Relaxed structures from a DFT study of AlCpI2 adsorbed on Al-terminated γ-TiAl(110)

They can include metastable forms and reference structures, such as a clean host or a free molecule. Learned potentials proposed many of the starting structures, and made any amorphous part.

A slab (Al49C5H5I2Ti36), relaxed in rev-vdW-DF2 with the first 48 atoms held:
97
Lattice="12.1905 0 0 -4.0635 11.2331 0 0 0 27.5" pbc="T T F"
Al 0 1.404 6
Al 4.064 1.404 6
Al 8.127 1.404 6
Al 0 4.212 6
Al 4.064 4.212 6
Al 8.127 4.212 6
Al 0 7.021 6
Al 4.064 7.021 6
Al 8.127 7.021 6
Al 0 9.829 6
Al 4.064 9.829 6
Al 8.127 9.829 6
Ti 2.032 0 7.404
Ti 6.095 0 7.404
Ti 10.159 0 7.404
Ti 2.032 2.808 7.404
Ti 6.095 2.808 7.404
Ti 10.159 2.808 7.404
Ti -2.032 5.617 7.404
Ti 2.032 5.617 7.404
Ti 6.095 5.617 7.404
Ti -2.032 8.425 7.404
Ti 2.032 8.425 7.404
Ti 6.095 8.425 7.404
Al 0 1.404 8.808
Al 4.064 1.404 8.808
Al 8.127 1.404 8.808
Al 0 4.212 8.808
Al 4.064 4.212 8.808
Al 8.127 4.212 8.808
Al 0 7.021 8.808
Al 4.064 7.021 8.808
Al 8.127 7.021 8.808
Al 0 9.829 8.808
Al 4.064 9.829 8.808
Al 8.127 9.829 8.808
Ti 2.032 0 10.212
Ti 6.095 0 10.212
Ti 10.159 0 10.212
Ti 2.032 2.808 10.212
Ti 6.095 2.808 10.212
Ti 10.159 2.808 10.212
Ti -2.032 5.617 10.212
Ti 2.032 5.617 10.212
Ti 6.095 5.617 10.212
Ti -2.032 8.425 10.212
Ti 2.032 8.425 10.212
Ti 6.095 8.425 10.212
Al -0.003 1.393 11.626
Al 4.066 1.409 11.621
Al 8.125 1.412 11.644
Al 0.002 4.202 11.615
Al 4.065 4.224 11.649
Al 8.119 4.214 11.65
Al 0.001 7.031 11.613
Al 4.071 7.01 11.632
Al 8.123 7.005 11.644
Al 0.003 9.841 11.626
Al 4.067 9.83 11.627
Al 8.122 9.82 11.628
Ti 6.106 0.025 13.045
Ti 2.014 2.797 13.025
Ti 10.191 2.805 13.044
Ti -1.967 5.615 13.018
Ti 1.983 5.615 13.028
Ti -2.023 8.427 13.034
Ti 2.006 8.432 13.011
Ti -2.036 11.23 13.03
Ti 6.091 11.215 13.045
Ti 6.068 2.841 13.092
Ti 6.122 8.392 13.063
Ti 6.076 5.608 13.158
Al 4.051 1.39 14.32
Al 0.005 1.391 14.358
Al 8.141 1.423 14.365
Al 0.016 4.203 14.372
Al 8.227 4.201 14.352
Al 0.005 7.035 14.37
Al 3.969 6.998 14.409
Al 0.012 9.838 14.359
Al 8.127 9.831 14.353
Al 4.055 9.863 14.427
Al 3.928 4.192 14.484
Al 8.262 7.024 14.473
Al 6.144 5.585 15.743
H 3.111 2.335 16.855
I 3.925 8.469 16.867
H 2.955 5.001 17.016
C 3.945 3.005 17.067
C 3.864 4.404 17.083
I 8.141 6.904 17.262
C 5.265 2.61 17.435
H 5.632 1.585 17.47
C 5.167 4.916 17.482
C 5.999 3.75 17.723
H 7.034 3.784 18.062
H 5.259 5.837 18.067

A slab (Al49C5H5I2Ti36), relaxed in rev-vdW-DF2 with the first 48 atoms held:
97
Lattice="12.1905 0 0 -4.0635 11.2331 0 0 0 27.5" pbc="T T F"
Al 0 1.404 6
Al 4.064 1.404 6
Al 8.127 1.404 6
Al 0 4.212 6
Al 4.064 4.212 6
Al 8.127 4.212 6
Al 0 7.021 6
Al 4.064 7.021 6
Al 8.127 7.021 6
Al 0 9.829 6
Al 4.064 9.829 6
Al 8.127 9.829 6
Ti 2.032 0 7.404
Ti 6.095 0 7.404
Ti 10.159 0 7.404
Ti 2.032 2.808 7.404
Ti 6.095 2.808 7.404
Ti 10.159 2.808 7.404
Ti -2.032 5.617 7.404
Ti 2.032 5.617 7.404
Ti 6.095 5.617 7.404
Ti -2.032 8.425 7.404
Ti 2.032 8.425 7.404
Ti 6.095 8.425 7.404
Al 0 1.404 8.808
Al 4.064 1.404 8.808
Al 8.127 1.404 8.808
Al 0 4.212 8.808
Al 4.064 4.212 8.808
Al 8.127 4.212 8.808
Al 0 7.021 8.808
Al 4.064 7.021 8.808
Al 8.127 7.021 8.808
Al 0 9.829 8.808
Al 4.064 9.829 8.808
Al 8.127 9.829 8.808
Ti 2.032 0 10.212
Ti 6.095 0 10.212
Ti 10.159 0 10.212
Ti 2.032 2.808 10.212
Ti 6.095 2.808 10.212
Ti 10.159 2.808 10.212
Ti -2.032 5.617 10.212
Ti 2.032 5.617 10.212
Ti 6.095 5.617 10.212
Ti -2.032 8.425 10.212
Ti 2.032 8.425 10.212
Ti 6.095 8.425 10.212
Al 4.061 1.414 11.649
Al 8.126 1.402 11.612
Al 0.008 4.201 11.631
Al 4.055 4.199 11.65
Al 8.126 4.232 11.625
Al -0.002 7.018 11.632
Al 4.057 7.018 11.626
Al 8.131 7.027 11.639
Al -0.006 9.836 11.637
Al 4.058 9.812 11.622
Al 8.136 9.838 11.646
Al 0.007 1.398 11.65
Ti 6.147 2.829 13.026
Ti 10.113 2.812 13.011
Ti -2.019 5.616 13.047
Ti 2.019 5.59 13.033
Ti -2.013 8.447 13.047
Ti 2.004 8.415 13.043
Ti 6.091 8.416 13.041
Ti 2.06 11.224 13.008
Ti 6.054 11.218 13.027
Ti 2.062 0.032 13.135
Ti 6.072 5.619 13.066
Ti 2.031 2.775 13.153
Al 4.047 7.033 14.342
Al 4.26 1.399 14.427
Al 8.129 1.399 14.365
Al -0.028 4.194 14.361
Al 8.131 4.226 14.371
Al 0.005 7.005 14.361
Al 8.136 7.029 14.359
Al 4.048 9.816 14.35
Al 8.114 9.83 14.357
Al -0.151 1.384 14.453
Al 4.097 4.213 14.48
Al -0.012 9.838 14.455
Al 2.093 2.386 15.8
H 1.952 10.698 16.677
C 0.927 11.009 16.869
C 4.555 1.091 17.026
H -0.165 9.044 17.025
C -0.205 10.133 16.976
H 5.188 1.972 17.12
I -0.296 2.125 17.244
I 3.295 4.567 17.197
C -1.335 10.916 17.25
C 3.117 1.058 17.276
H -2.344 10.547 17.43
H 2.656 1.748 17.991

A slab (Al49C5H5I2Ti36), relaxed in rev-vdW-DF2 with the first 48 atoms held:
97
Lattice="12.1905 0 0 -4.0635 11.2331 0 0 0 27.5" pbc="T T F"
Al 0 1.404 6
Al 4.064 1.404 6
Al 8.127 1.404 6
Al 0 4.212 6
Al 4.064 4.212 6
Al 8.127 4.212 6
Al 0 7.021 6
Al 4.064 7.021 6
Al 8.127 7.021 6
Al 0 9.829 6
Al 4.064 9.829 6
Al 8.127 9.829 6
Ti 2.032 0 7.404
Ti 6.095 0 7.404
Ti 10.159 0 7.404
Ti 2.032 2.808 7.404
Ti 6.095 2.808 7.404
Ti 10.159 2.808 7.404
Ti -2.032 5.617 7.404
Ti 2.032 5.617 7.404
Ti 6.095 5.617 7.404
Ti -2.032 8.425 7.404
Ti 2.032 8.425 7.404
Ti 6.095 8.425 7.404
Al 0 1.404 8.808
Al 4.064 1.404 8.808
Al 8.127 1.404 8.808
Al 0 4.212 8.808
Al 4.064 4.212 8.808
Al 8.127 4.212 8.808
Al 0 7.021 8.808
Al 4.064 7.021 8.808
Al 8.127 7.021 8.808
Al 0 9.829 8.808
Al 4.064 9.829 8.808
Al 8.127 9.829 8.808
Ti 2.032 0 10.212
Ti 6.095 0 10.212
Ti 10.159 0 10.212
Ti 2.032 2.808 10.212
Ti 6.095 2.808 10.212
Ti 10.159 2.808 10.212
Ti -2.032 5.617 10.212
Ti 2.032 5.617 10.212
Ti 6.095 5.617 10.212
Ti -2.032 8.425 10.212
Ti 2.032 8.425 10.212
Ti 6.095 8.425 10.212
Al -0.002 1.401 11.631
Al 4.057 1.402 11.626
Al 8.131 1.411 11.639
Al -0.005 4.22 11.637
Al 4.058 4.196 11.622
Al 8.136 4.222 11.646
Al -0.002 7.031 11.648
Al 4.062 7.018 11.612
Al -0.008 9.816 11.65
Al 4.063 9.849 11.625
Al 8.135 9.817 11.631
Al 8.134 7.014 11.65
Ti 10.171 -0.001 13.047
Ti 2.003 2.798 13.043
Ti 6.091 2.8 13.042
Ti 10.179 2.831 13.047
Ti 2.059 5.607 13.008
Ti 6.053 5.601 13.027
Ti 2.084 8.446 13.025
Ti 6.05 8.428 13.011
Ti -2.044 11.207 13.032
Ti 6.072 0.002 13.067
Ti -2 5.649 13.135
Ti -2.034 8.392 13.152
Al 4.047 1.416 14.343
Al 4.047 4.199 14.35
Al 0.005 1.387 14.36
Al 8.137 1.413 14.359
Al 8.115 4.213 14.356
Al 0.196 7.017 14.424
Al 4.065 7.016 14.365
Al 4.068 9.843 14.371
Al 8.099 9.81 14.36
Al -0.013 4.222 14.463
Al 7.975 7 14.454
Al 0.032 9.83 14.479
Al -1.97 7.998 15.8
H 1.971 5.084 16.674
C 0.944 5.389 16.866
H -0.137 3.417 17.015
C -0.184 4.506 16.962
C 0.5 6.7 17.028
H 1.128 7.585 17.124
C -1.32 5.282 17.238
I 7.835 7.716 17.247
I -0.78 10.169 17.201
C -0.937 6.658 17.273
H 9.864 4.907 17.414
H -1.409 7.345 17.984

A slab (Al49C5H5I2Ti36), relaxed in rev-vdW-DF2 with the first 48 atoms held:
97
Lattice="12.1905 0 0 -4.0635 11.2331 0 0 0 27.5" pbc="T T F"
Al 0 1.404 6
Al 4.064 1.404 6
Al 8.127 1.404 6
Al 0 4.212 6
Al 4.064 4.212 6
Al 8.127 4.212 6
Al 0 7.021 6
Al 4.064 7.021 6
Al 8.127 7.021 6
Al 0 9.829 6
Al 4.064 9.829 6
Al 8.127 9.829 6
Ti 2.032 0 7.404
Ti 6.095 0 7.404
Ti 10.159 0 7.404
Ti 2.032 2.808 7.404
Ti 6.095 2.808 7.404
Ti 10.159 2.808 7.404
Ti -2.032 5.617 7.404
Ti 2.032 5.617 7.404
Ti 6.095 5.617 7.404
Ti -2.032 8.425 7.404
Ti 2.032 8.425 7.404
Ti 6.095 8.425 7.404
Al 0 1.404 8.808
Al 4.064 1.404 8.808
Al 8.127 1.404 8.808
Al 0 4.212 8.808
Al 4.064 4.212 8.808
Al 8.127 4.212 8.808
Al 0 7.021 8.808
Al 4.064 7.021 8.808
Al 8.127 7.021 8.808
Al 0 9.829 8.808
Al 4.064 9.829 8.808
Al 8.127 9.829 8.808
Ti 2.032 0 10.212
Ti 6.095 0 10.212
Ti 10.159 0 10.212
Ti 2.032 2.808 10.212
Ti 6.095 2.808 10.212
Ti 10.159 2.808 10.212
Ti -2.032 5.617 10.212
Ti 2.032 5.617 10.212
Ti 6.095 5.617 10.212
Ti -2.032 8.425 10.212
Ti 2.032 8.425 10.212
Ti 6.095 8.425 10.212
Al 0.005 1.407 11.641
Al 4.057 1.418 11.643
Al 8.13 1.387 11.621
Al 0.003 4.22 11.648
Al 8.129 4.211 11.612
Al 0.007 7.006 11.647
Al 4.052 7.01 11.633
Al 8.131 7.041 11.626
Al -0.001 9.835 11.624
Al 4.062 9.82 11.635
Al 8.133 9.832 11.639
Al 4.056 4.209 11.652
Ti 2.029 0.024 13.048
Ti 6.139 2.801 13.024
Ti 10.129 2.792 13.011
Ti 6.143 5.625 13.015
Ti 10.113 5.636 13.021
Ti 2.026 8.402 13.033
Ti 2.03 11.222 13.03
Ti 2.001 2.84 13.135
Ti -1.988 8.428 13.06
Ti 6.08 8.42 13.053
Ti 6.11 11.223 13.055
Ti 2.026 5.582 13.154
Al 8.135 9.82 14.347
Al 0.003 9.853 14.348
Al 4.086 1.415 14.355
Al 8.128 1.387 14.352
Al -0.198 4.205 14.423
Al 8.129 4.21 14.364
Al 4.081 7.005 14.361
Al 8.136 7.034 14.366
Al 4.053 9.818 14.369
Al 0.014 1.407 14.458
Al 4.216 4.194 14.453
Al -0.034 7.021 14.486
Al 1.966 5.173 15.804
H 10.209 2.293 16.674
C 11.238 2.589 16.869
H 0.114 0.609 17.013
C 0.169 1.697 16.963
C -0.499 3.896 17.033
H -1.12 4.785 17.13
C 1.31 2.463 17.239
I 4.356 4.906 17.247
I 0.779 7.352 17.203
C 0.939 3.843 17.275
H 2.314 2.079 17.413
H 1.415 4.521 17.993

A slab (Al49C5H5I2Ti36), relaxed in rev-vdW-DF2 with the first 48 atoms held:
97
Lattice="12.1905 0 0 -4.0635 11.2331 0 0 0 27.5" pbc="T T F"
Al 0 1.404 6
Al 4.064 1.404 6
Al 8.127 1.404 6
Al 0 4.212 6
Al 4.064 4.212 6
Al 8.127 4.212 6
Al 0 7.021 6
Al 4.064 7.021 6
Al 8.127 7.021 6
Al 0 9.829 6
Al 4.064 9.829 6
Al 8.127 9.829 6
Ti 2.032 0 7.404
Ti 6.095 0 7.404
Ti 10.159 0 7.404
Ti 2.032 2.808 7.404
Ti 6.095 2.808 7.404
Ti 10.159 2.808 7.404
Ti -2.032 5.617 7.404
Ti 2.032 5.617 7.404
Ti 6.095 5.617 7.404
Ti -2.032 8.425 7.404
Ti 2.032 8.425 7.404
Ti 6.095 8.425 7.404
Al 0 1.404 8.808
Al 4.064 1.404 8.808
Al 8.127 1.404 8.808
Al 0 4.212 8.808
Al 4.064 4.212 8.808
Al 8.127 4.212 8.808
Al 0 7.021 8.808
Al 4.064 7.021 8.808
Al 8.127 7.021 8.808
Al 0 9.829 8.808
Al 4.064 9.829 8.808
Al 8.127 9.829 8.808
Ti 2.032 0 10.212
Ti 6.095 0 10.212
Ti 10.159 0 10.212
Ti 2.032 2.808 10.212
Ti 6.095 2.808 10.212
Ti 10.159 2.808 10.212
Ti -2.032 5.617 10.212
Ti 2.032 5.617 10.212
Ti 6.095 5.617 10.212
Ti -2.032 8.425 10.212
Ti 2.032 8.425 10.212
Ti 6.095 8.425 10.212
Al -0.006 1.388 11.621
Al 4.073 1.413 11.646
Al 8.122 1.412 11.638
Al -0.001 4.211 11.612
Al 8.125 4.223 11.649
Al 0 7.041 11.625
Al 4.071 7.009 11.631
Al 0.004 9.836 11.64
Al 4.062 9.826 11.631
Al 8.12 9.826 11.626
Al 4.07 4.205 11.651
Al 8.119 7.007 11.651
Ti 6.118 0.023 13.049
Ti 1.988 2.792 13.026
Ti 10.186 2.8 13.008
Ti -1.978 5.64 13.026
Ti 1.987 5.62 13.011
Ti 2.045 8.425 13.046
Ti 6.083 8.398 13.03
Ti -2.037 11.224 13.042
Ti 6.067 11.223 13.042
Ti 6.129 2.84 13.137
Ti -2.056 8.427 13.068
Ti 6.09 5.581 13.152
Al -0.017 1.391 14.35
Al 8.109 9.84 14.343
Al 4.05 1.404 14.355
Al 0.003 4.208 14.364
Al 8.325 4.212 14.418
Al 0.006 7.035 14.371
Al 4.036 7.002 14.359
Al 0.01 9.838 14.359
Al 4.069 9.811 14.36
Al 8.118 1.414 14.469
Al 3.907 4.19 14.457
Al 8.154 7.021 14.48
Al 6.155 5.166 15.803
H 10.14 2.33 16.683
C 9.105 2.607 16.872
H 8.073 0.609 17.006
C 7.998 1.696 16.951
C 8.629 3.904 17.043
H 9.233 4.804 17.144
C 6.841 2.442 17.223
I 3.763 4.852 17.248
I 7.308 7.344 17.203
C 7.19 3.827 17.272
H 5.843 2.041 17.389
H 6.695 4.494 17.987

A slab (Al49C5H5I2Ti36), relaxed in rev-vdW-DF2 with the first 48 atoms held:
97
Lattice="12.1905 0 0 -4.0635 11.2331 0 0 0 27.5" pbc="T T F"
Al 0 1.404 6
Al 4.064 1.404 6
Al 8.127 1.404 6
Al 0 4.212 6
Al 4.064 4.212 6
Al 8.127 4.212 6
Al 0 7.021 6
Al 4.064 7.021 6
Al 8.127 7.021 6
Al 0 9.829 6
Al 4.064 9.829 6
Al 8.127 9.829 6
Ti 2.032 0 7.404
Ti 6.095 0 7.404
Ti 10.159 0 7.404
Ti 2.032 2.808 7.404
Ti 6.095 2.808 7.404
Ti 10.159 2.808 7.404
Ti -2.032 5.617 7.404
Ti 2.032 5.617 7.404
Ti 6.095 5.617 7.404
Ti -2.032 8.425 7.404
Ti 2.032 8.425 7.404
Ti 6.095 8.425 7.404
Al 0 1.404 8.808
Al 4.064 1.404 8.808
Al 8.127 1.404 8.808
Al 0 4.212 8.808
Al 4.064 4.212 8.808
Al 8.127 4.212 8.808
Al 0 7.021 8.808
Al 4.064 7.021 8.808
Al 8.127 7.021 8.808
Al 0 9.829 8.808
Al 4.064 9.829 8.808
Al 8.127 9.829 8.808
Ti 2.032 0 10.212
Ti 6.095 0 10.212
Ti 10.159 0 10.212
Ti 2.032 2.808 10.212
Ti 6.095 2.808 10.212
Ti 10.159 2.808 10.212
Ti -2.032 5.617 10.212
Ti 2.032 5.617 10.212
Ti 6.095 5.617 10.212
Ti -2.032 8.425 10.212
Ti 2.032 8.425 10.212
Ti 6.095 8.425 10.212
Al -0.001 1.391 11.609
Al 4.07 1.417 11.646
Al 8.115 1.418 11.63
Al 0.001 4.223 11.61
Al 8.121 4.201 11.643
Al 0.006 7.033 11.624
Al 4.067 7.009 11.649
Al 8.122 7.019 11.626
Al 0.005 9.839 11.631
Al 4.062 9.822 11.624
Al 8.123 9.82 11.626
Al 4.071 4.208 11.654
Ti 2.019 0.003 13.038
Ti 6.085 0.015 13.041
Ti 1.964 2.807 13.017
Ti 10.207 2.808 13.001
Ti -2.012 5.636 13.012
Ti 2.001 5.616 13.047
Ti -2.029 8.435 13.03
Ti 2.039 8.433 13.046
Ti 6.106 11.223 13.005
Ti 6.116 5.588 13.09
Ti 6.091 8.399 13.052
Ti 6.099 2.817 13.166
Al 8.15 7.039 14.34
Al 0.005 9.835 14.348
Al -0.029 1.393 14.351
Al 3.997 1.394 14.437
Al 8.21 1.436 14.414
Al -0.028 4.22 14.361
Al 3.962 4.222 14.408
Al -0.006 7.032 14.357
Al 4.052 6.997 14.373
Al 4.069 9.794 14.431
Al 8.11 9.829 14.357
Al 8.302 4.246 14.457
Al 6.165 3.01 15.732
H 2.234 1.278 16.643
C 3.116 1.858 16.907
I 4.167 11.217 16.867
H 2.31 3.953 16.978
C 3.153 3.275 17.103
H 4.675 0.288 17.194
C 4.384 1.337 17.187
I 8.136 4.479 17.231
C 5.255 2.428 17.545
C 4.435 3.629 17.522
H 4.773 4.625 17.807
H 6.139 2.302 18.172
